Relaxed surfaces of CaCu5Al7 (Imm2)

Miller indices refer to the conventional cell with roughly a = 5.1 Å, b = 8.8 Å, c = 8.7 Å. A slab's termination, or an adsorbate's site, needn't be the most stable one. Unless it was free, the lattice is the bulk crystal's, which may come from another functional.

A (001) slab (14 Al, 2 Ca and 10 Cu atoms), relaxed in r2SCAN with the first 13 atoms held:
26
Lattice="5.0819 0 0 0 8.7039 0 0 0 22.4094" pbc="T T F"
Al 0 0 6.388
Al 0 4.352 6.823
Cu 1.221 2.147 7.146
Cu 3.861 2.147 7.146
Cu 1.221 6.557 7.146
Cu 3.861 6.557 7.146
Cu 2.541 0 7.302
Al 2.541 4.352 7.743
Ca 0 0 9.237
Al 2.541 1.843 9.19
Al 2.541 6.86 9.19
Al 0 3.033 9.322
Al 0 5.671 9.322
Al 2.541 4.352 10.571
Al 2.541 0 11.19
Cu 1.266 2.15 11.378
Cu 3.816 2.15 11.378
Cu 1.266 6.554 11.378
Cu 3.816 6.554 11.378
Cu 0 4.352 11.637
Al 0 0 12.427
Al 2.541 1.323 13.584
Al 0 2.532 13.562
Al 0 6.172 13.562
Al 2.541 7.381 13.584
Ca 2.541 4.352 13.737

A (001) slab (14 Al, 2 Ca and 10 Cu atoms), relaxed in r2SCAN with the first 13 atoms held:
26
Lattice="5.0819 0 0 0 8.7039 0 0 0 22.4094" pbc="T T F"
Ca 2.541 4.352 6.156
Al 2.541 1.325 6.299
Al 0 2.541 6.339
Al 0 6.163 6.339
Al 2.541 7.379 6.299
Al 0 0 7.47
Cu 0 4.352 8.301
Cu 1.278 2.156 8.51
Cu 3.804 2.156 8.51
Cu 1.278 6.548 8.51
Cu 3.804 6.548 8.51
Al 2.541 0 8.679
Al 2.541 4.352 9.322
Ca 0 0 10.591
Al 0 3.054 10.577
Al 0 5.65 10.577
Al 2.541 1.894 10.713
Al 2.541 6.809 10.713
Al 2.541 4.352 12.176
Cu 2.541 0 12.557
Cu 1.219 2.147 12.752
Cu 3.863 2.147 12.752
Cu 1.219 6.557 12.752
Cu 3.863 6.557 12.752
Al 0 4.352 13.085
Al 0 0 13.467

A (001) slab with Cl added as an adsorbate (28 Al, 4 Ca, 1 Cl and 20 Cu atoms), relaxed in r2SCAN with the first 26 atoms held:
53
Lattice="5.0819 8.7039 0 -5.0819 8.7039 0 0 0 22.4094" pbc="T T F"
Ca -2.541 4.352 6.156
Ca 2.541 4.352 6.156
Al 0 2.541 6.339
Al 0 6.163 6.339
Al -2.541 7.379 6.299
Al 2.541 7.379 6.299
Al -2.541 10.029 6.299
Al 2.541 10.029 6.299
Al 0 11.245 6.339
Al 0 14.867 6.339
Al 0 0 7.47
Al 0 8.704 7.47
Cu 0 4.352 8.301
Cu 0 13.056 8.301
Cu -3.804 6.548 8.51
Cu -1.278 6.548 8.51
Cu 1.278 6.548 8.51
Cu 3.804 6.548 8.51
Cu -3.804 10.86 8.51
Cu -1.278 10.86 8.51
Cu 1.278 10.86 8.51
Cu 3.804 10.86 8.51
Al -2.541 8.704 8.679
Al 2.541 8.704 8.679
Al -2.541 4.352 9.322
Al 2.541 4.352 9.322
Al 0 3.061 10.566
Al 0 5.642 10.577
Ca 0 8.704 10.606
Al 0 11.766 10.577
Al 0 14.347 10.566
Al -2.54 6.82 10.711
Al 2.54 6.82 10.711
Al -2.54 10.588 10.711
Al 2.54 10.588 10.711
Ca 0 0 10.752
Al -2.541 4.352 12.198
Al 2.541 4.352 12.198
Cu -2.528 8.704 12.548
Cu 2.528 8.704 12.548
Cu -1.218 2.15 12.736
Cu 1.218 2.15 12.736
Cu -1.218 15.258 12.736
Cu 1.218 15.258 12.736
Cu -1.217 6.556 12.755
Cu 1.217 6.556 12.755
Cu -1.217 10.852 12.755
Cu 1.217 10.852 12.755
Al 0 4.347 13.11
Al 0 13.061 13.11
Al 0 8.704 13.483
Al 0 0 13.718
Cl 0 0 15.844

A (010) slab (14 Al, 2 Ca and 10 Cu atoms), relaxed in r2SCAN with the first 13 atoms held:
26
Lattice="5.0819 0 0 0 8.6548 0 0 0 22.4048" pbc="T T F"
Ca 0 0.034 6.052
Al 2.541 6.76 6.137
Al 0 3.021 6.321
Al 0 5.629 6.285
Cu 2.541 2.01 6.369
Al 2.541 4.282 7.388
Al 2.541 0.049 8.103
Cu 1.278 6.495 8.416
Cu 3.804 6.495 8.416
Cu 1.263 2.168 8.456
Cu 3.819 2.168 8.456
Al 0 4.377 8.768
Al 0 8.573 9.293
Ca 2.541 4.329 10.531
Al 2.541 1.275 10.583
Al 0 2.34 10.627
Cu 0 6.308 10.591
Al 2.541 7.323 10.569
Al 0 8.578 12.157
Al 0 4.337 12.643
Cu 1.316 2.182 12.711
Cu 3.766 2.182 12.711
Cu 1.322 6.425 12.692
Cu 3.76 6.425 12.692
Al 2.541 8.63 13.066
Al 2.541 4.316 13.506

A (010) slab with Cl added as an adsorbate (28 Al, 4 Ca, 1 Cl and 20 Cu atoms), relaxed in r2SCAN with the first 26 atoms held:
53
Lattice="5.0819 8.6548 0 -5.0819 8.6548 0 0 0 22.4048" pbc="T T F"
Al -2.541 12.97 6.349
Al 2.541 12.97 6.349
Al -2.541 8.636 6.817
Al 2.541 8.636 6.817
Al 0 4.335 7.224
Cu -3.763 6.427 7.18
Cu -1.319 6.427 7.18
Cu 1.319 6.427 7.18
Cu 3.763 6.427 7.18
Cu -3.769 10.841 7.184
Cu -1.313 10.841 7.184
Cu 1.313 10.841 7.184
Cu 3.769 10.841 7.184
Al 0 12.99 7.224
Al 0 8.58 7.744
Al 0 17.235 7.744
Al 0 2.337 9.293
Ca -2.541 4.33 9.293
Ca 2.541 4.33 9.293
Cu 0 6.286 9.293
Al -2.541 7.307 9.293
Al 2.541 7.307 9.293
Al -2.541 9.941 9.293
Al 2.541 9.941 9.293
Al 0 10.992 9.293
Cu 0 14.941 9.293
Al -0.018 8.558 10.616
Al 0.018 17.213 10.616
Al -0.009 4.369 11.124
Al 0.009 13.024 11.124
Cu 1.285 6.473 11.433
Cu 3.797 6.473 11.433
Cu -3.81 10.807 11.382
Cu -1.272 10.807 11.382
Cu 1.271 10.805 11.449
Cu 3.811 10.805 11.449
Cu -3.791 6.49 11.478
Cu -1.291 6.49 11.478
Al 2.541 8.653 11.797
Al -2.541 8.675 11.916
Al -2.541 12.861 12.46
Al 2.541 12.945 12.509
Al 0.1 3.024 13.521
Cu -2.541 10.622 13.53
Al -0.1 11.679 13.521
Al -0.024 5.615 13.605
Cu 2.541 10.729 13.579
Al 0.024 14.27 13.605
Al 2.541 6.547 13.678
Al -2.541 6.74 13.804
Ca 0.17 8.699 14.022
Ca 4.912 8.699 14.022
Cl 2.541 9.437 15.505

A (010) slab with Cl added as an adsorbate (28 Al, 4 Ca, 1 Cl and 20 Cu atoms), relaxed in r2SCAN with the first 26 atoms held:
53
Lattice="5.0819 8.6548 0 -5.0819 8.6548 0 0 0 22.4048" pbc="T T F"
Al -2.541 12.97 6.349
Al 2.541 12.97 6.349
Al -2.541 8.636 6.817
Al 2.541 8.636 6.817
Al 0 4.335 7.224
Cu -3.763 6.427 7.18
Cu -1.319 6.427 7.18
Cu 1.319 6.427 7.18
Cu 3.763 6.427 7.18
Cu -3.769 10.841 7.184
Cu -1.313 10.841 7.184
Cu 1.313 10.841 7.184
Cu 3.769 10.841 7.184
Al 0 12.99 7.224
Al 0 8.58 7.744
Al 0 17.235 7.744
Al 0 2.337 9.293
Ca -2.541 4.33 9.293
Ca 2.541 4.33 9.293
Cu 0 6.286 9.293
Al -2.541 7.307 9.293
Al 2.541 7.307 9.293
Al -2.541 9.941 9.293
Al 2.541 9.941 9.293
Al 0 10.992 9.293
Cu 0 14.941 9.293
Al -0.005 8.547 10.597
Al 0.002 17.209 10.592
Al 0.012 4.385 11.108
Al -0.001 13.03 11.125
Cu -1.255 2.141 11.423
Cu -1.279 10.818 11.403
Cu 1.256 10.808 11.376
Cu 1.26 2.182 11.462
Cu -3.79 6.488 11.458
Cu -1.286 6.471 11.477
Cu 1.297 6.484 11.465
Cu 3.8 6.493 11.463
Al -2.541 8.676 11.868
Al 2.53 8.67 11.869
Al -2.522 12.936 12.477
Al 2.478 12.945 12.495
Cu 2.496 10.681 13.489
Al 0.031 11.658 13.548
Al -0.192 3.076 13.556
Al 0.023 5.625 13.607
Cu -2.39 10.653 13.552
Al 0.007 14.262 13.597
Ca -0.006 0.01 13.849
Al -2.534 6.717 13.762
Al 2.551 6.687 13.775
Ca 0.025 8.662 13.862
Cl 1.044 2.017 15.33

A (010) slab with Cl added as an adsorbate (28 Al, 4 Ca, 1 Cl and 20 Cu atoms), relaxed in r2SCAN with the first 26 atoms held:
53
Lattice="5.0819 8.6548 0 -5.0819 8.6548 0 0 0 22.4048" pbc="T T F"
Ca 0 0.034 6.052
Al -2.541 6.76 6.137
Al 2.541 6.76 6.137
Ca 0 8.689 6.052
Al 0 3.021 6.321
Al 0 5.629 6.285
Al 0 11.676 6.321
Al 0 14.284 6.285
Cu -2.541 10.664 6.369
Cu 2.541 10.664 6.369
Al -2.541 12.937 7.388
Al 2.541 12.937 7.388
Al -2.541 8.704 8.103
Al 2.541 8.704 8.103
Cu -3.804 6.495 8.416
Cu -1.278 6.495 8.416
Cu 1.278 6.495 8.416
Cu 3.804 6.495 8.416
Cu -1.263 2.168 8.456
Cu 1.263 2.168 8.456
Cu -1.263 10.823 8.456
Cu 1.263 10.823 8.456
Al 0 4.377 8.768
Al 0 13.032 8.768
Al 0 8.573 9.293
Al 0 17.227 9.293
Ca -2.541 4.331 10.536
Al -0.003 2.363 10.633
Cu -0.002 6.304 10.584
Al -2.541 7.317 10.567
Al 2.541 7.313 10.557
Al -2.541 9.924 10.586
Al 2.541 9.925 10.595
Al 0.003 11.018 10.633
Cu 0.002 14.959 10.584
Ca 2.541 4.329 10.682
Al -0.001 8.59 12.191
Al 0.001 17.244 12.191
Al 0.007 4.331 12.658
Cu -3.76 6.424 12.687
Cu -1.322 6.424 12.687
Cu 1.32 6.437 12.679
Cu 3.762 6.437 12.679
Cu -3.769 10.822 12.705
Cu -1.313 10.822 12.705
Cu 1.315 10.83 12.718
Cu 3.767 10.83 12.718
Al -0.007 12.986 12.658
Al -2.541 8.638 13.108
Al 2.541 8.623 13.108
Al 2.541 12.96 13.519
Al -2.541 12.975 13.765
Cl -2.541 12.969 15.889

A (010) slab (21 Al, 3 Ca and 15 Cu atoms), relaxed in r2SCAN with the first 13 atoms held:
39
Lattice="5.0819 0 0 0 8.6548 0 0 0 26.7568" pbc="T T F"
Al 2.541 1.286 11.862
Al 0 2.337 11.862
Ca 2.541 4.33 11.862
Cu 0 6.286 11.862
Al 2.541 7.307 11.862
Al 0 8.573 13.181
Al 0 4.377 13.705
Cu 1.263 2.168 14.018
Cu 3.819 2.168 14.018
Cu 1.278 6.495 14.058
Cu 3.804 6.495 14.058
Al 2.541 0.049 14.37
Al 2.541 4.245 14.895
Ca 0 0.035 7.299
Al 2.541 6.737 7.369
Al 0 5.63 7.53
Cu 2.541 2.027 7.632
Al 0 3.027 7.579
Al 2.541 4.284 8.67
Al 2.541 0.045 9.273
Cu 1.292 6.498 9.673
Cu 3.79 6.498 9.673
Cu 1.266 2.178 9.753
Cu 3.816 2.178 9.753
Al 0 4.383 10.016
Al 0 8.58 10.501
Ca 0 0.011 16.166
Cu 2.541 1.984 16.196
Al 0 2.998 16.189
Al 0 5.609 16.202
Al 2.541 6.664 16.235
Al 2.541 4.25 17.738
Al 2.541 0.015 18.239
Cu 1.219 2.103 18.306
Cu 3.862 2.103 18.306
Cu 1.225 6.512 18.316
Cu 3.857 6.512 18.316
Al 0 4.305 18.68
Al 0 8.641 19.12

A (010) slab (42 Al, 6 Ca and 30 Cu atoms), relaxed in r2SCAN with the first 28 atoms held:
78
Lattice="8.6548 0 0 0 10.1638 0 0 0 28.0759" pbc="T T F"
Al 4.245 2.541 11.862
Al 4.245 7.623 11.862
Al 0.049 2.541 12.386
Al 0.049 7.623 12.386
Cu 2.168 1.263 12.739
Cu 6.495 1.278 12.699
Cu 2.168 3.819 12.739
Cu 6.495 3.804 12.699
Cu 2.168 6.345 12.739
Cu 6.495 6.36 12.699
Cu 2.168 8.901 12.739
Cu 6.495 8.886 12.699
Al 4.377 0 13.051
Al 4.377 5.082 13.051
Al 8.573 0 13.576
Al 8.573 5.082 13.576
Al 2.337 0 14.895
Cu 6.286 0 14.895
Al 1.286 2.541 14.895
Ca 4.33 2.541 14.895
Al 7.307 2.541 14.895
Al 2.337 5.082 14.895
Cu 6.286 5.082 14.895
Al 1.286 7.623 14.895
Ca 4.33 7.623 14.895
Al 7.307 7.623 14.895
Al 8.573 0 16.214
Al 8.573 5.082 16.214
Al 8.621 0.003 7.664
Al 4.294 0.001 8.033
Al 4.287 5.082 8.093
Cu 2.082 1.221 8.447
Cu 6.506 1.229 8.43
Al 8.648 2.591 8.448
Cu 2.081 8.944 8.448
Cu 6.506 8.936 8.431
Cu 2.161 3.833 8.517
Cu 6.424 3.826 8.486
Cu 2.164 6.332 8.514
Cu 6.423 6.341 8.485
Al 8.649 7.575 8.456
Al 4.253 2.5 9.051
Al 4.251 7.668 9.06
Ca -0.001 5.084 10.389
Al 6.684 2.525 10.528
Al 6.683 7.639 10.529
Al 5.606 10.163 10.539
Al 2.996 -0.001 10.56
Cu 1.973 2.515 10.575
Al 2.995 5.081 10.6
Al 5.6 5.082 10.569
Cu 1.969 7.649 10.574
Ca 0.008 10.162 10.612
Al 4.391 5.081 16.734
Al 4.389 10.162 16.709
Cu 2.17 1.273 16.986
Cu 2.17 3.821 16.999
Cu 2.172 6.354 17.012
Cu 2.169 8.902 17.03
Cu 6.5 1.29 17.059
Cu 6.498 3.778 17.067
Cu 6.511 6.366 17.087
Cu 6.511 8.879 17.112
Al 0.038 2.545 17.474
Al 0.045 7.624 17.529
Al 4.307 7.609 17.91
Al 4.29 2.552 18.096
Cu 2.013 2.55 19.109
Al 5.614 0.048 19.225
Al 3.008 0.11 19.153
Al 5.62 5.028 19.222
Al 3.029 5.085 19.176
Cu 2.115 7.612 19.177
Al 6.742 2.541 19.375
Al 6.581 7.604 19.411
Ca 0.026 5.096 19.453
Ca 0.022 10.145 19.461
Al 4.119 8.162 20.522

A (001) slab (21 Al, 3 Ca and 15 Cu atoms), relaxed in r2SCAN with the first 13 atoms held:
39
Lattice="5.0819 0 0 0 8.7039 0 0 0 26.7368" pbc="T T F"
Al 2.541 4.352 11.837
Al 2.541 0 12.48
Cu 1.278 2.156 12.649
Cu 3.804 2.156 12.649
Cu 1.278 6.548 12.649
Cu 3.804 6.548 12.649
Cu 0 4.352 12.859
Al 0 0 13.531
Al 0 2.508 14.768
Ca 2.541 4.352 14.815
Al 0 6.195 14.768
Al 2.541 1.319 14.899
Al 2.541 7.385 14.899
Al 0 0 7.678
Al 0 4.352 8.065
Cu 1.223 2.149 8.401
Cu 3.859 2.149 8.401
Cu 1.223 6.555 8.401
Cu 3.859 6.555 8.401
Cu 2.541 0 8.592
Al 2.541 4.352 8.98
Al 2.541 1.892 10.442
Al 2.541 6.812 10.442
Ca 0 0 10.547
Al 0 3.056 10.564
Al 0 5.648 10.564
Al 0 0 16.217
Al 0 4.352 16.791
Cu 1.271 2.206 16.957
Cu 3.811 2.206 16.957
Cu 1.271 6.498 16.957
Cu 3.811 6.498 16.957
Cu 2.541 0 17.219
Al 2.541 4.352 18.003
Al 2.541 1.83 19.142
Al 2.541 6.874 19.142
Al 0 3.035 19.182
Al 0 5.669 19.182
Ca 0 0 19.315

A (101) slab (21 Al, 3 Ca and 15 Cu atoms), relaxed in r2SCAN with the first 13 atoms held:
39
Lattice="6.6425 0 0 0.9399 6.5756 0 0 0 27.0091" pbc="T T F"
Cu 3.39 2.94 11.892
Al 0.037 0.032 12.233
Cu 4.204 0.739 12.888
Al 5.842 2.626 12.859
Cu 1.326 4.057 12.888
Al 3.426 5.412 12.859
Al 1.753 1.52 13.566
Al 5.963 5.171 13.892
Al 5.735 0.959 15.117
Ca 3.693 3.202 15.074
Cu 7.002 3.219 15.067
Al 1.761 5.542 15.117
Cu 4.177 6.477 15.067
Cu 5.541 4.805 8.021
Al 1.856 1.61 8.106
Al 4.335 0.664 8.39
Al 1.271 4.197 8.39
Cu 6.16 2.471 8.628
Cu 3.318 5.749 8.628
Al 3.735 3.239 9.094
Al 0.159 0.138 9.372
Cu 5.166 1.551 10.712
Cu 2.266 4.894 10.712
Ca 5.631 4.883 10.735
Al 2.736 0.642 10.758
Al 1.023 2.618 10.758
Cu 1.446 1.254 16.267
Al 5.665 4.913 16.686
Al 3.851 0.995 17.241
Cu 6.003 2.386 17.208
Al 1.53 3.671 17.241
Cu 3.211 5.605 17.208
Al 7.428 6.442 17.956
Al 4.013 3.48 18.438
Cu 5.117 1.49 19.339
Cu 2.199 4.855 19.339
Al 6.499 3.881 19.381
Al 4.761 5.885 19.381
Ca 1.778 1.542 19.727

A (110) slab (21 Al, 3 Ca and 15 Cu atoms), relaxed in r2SCAN with the first 13 atoms held:
39
Lattice="6.6425 0 0 -1.0041 6.5661 0 0 0 26.9374" pbc="T T F"
Cu 3.264 0.043 11.931
Al 0.813 1.078 11.915
Ca 2.753 3.337 11.915
Cu 6.063 3.344 11.899
Al 4.736 5.646 11.915
Al 0.542 5.173 13.18
Al 4.795 1.695 13.444
Cu 2.298 0.873 14.113
Cu 0.507 2.687 14.109
Cu 5.085 4.184 14.105
Al 3.079 5.683 14.109
Al 6.524 0.21 14.774
Al 2.958 3.099 15.039
Ca 4.659 1.704 7.286
Al -0.016 3.994 7.548
Cu 1.322 1.674 7.607
Cu 4.218 4.979 7.626
Al 1.663 6.034 7.729
Al 2.453 3.548 8.663
Al 0.073 0.001 8.942
Al 4.981 3.974 9.718
Cu 2.449 1.057 9.776
Cu 0.39 2.514 9.764
Cu 3.238 5.76 9.786
Al 0.8 5.099 10.345
Al 4.916 1.419 10.624
Al 5.561 2.69 16.219
Ca 0.835 4.99 16.194
Al 3.816 0.733 16.297
Cu 1.361 1.648 16.322
Cu 4.12 5.031 16.253
Al 6.425 0.098 17.788
Al 2.821 3.414 17.912
Cu 5.209 4.217 18.336
Cu 0.417 2.588 18.401
Cu 3.068 5.871 18.403
Al 2.22 0.885 18.662
Al 4.738 1.801 18.805
Al 0.8 4.89 19.179
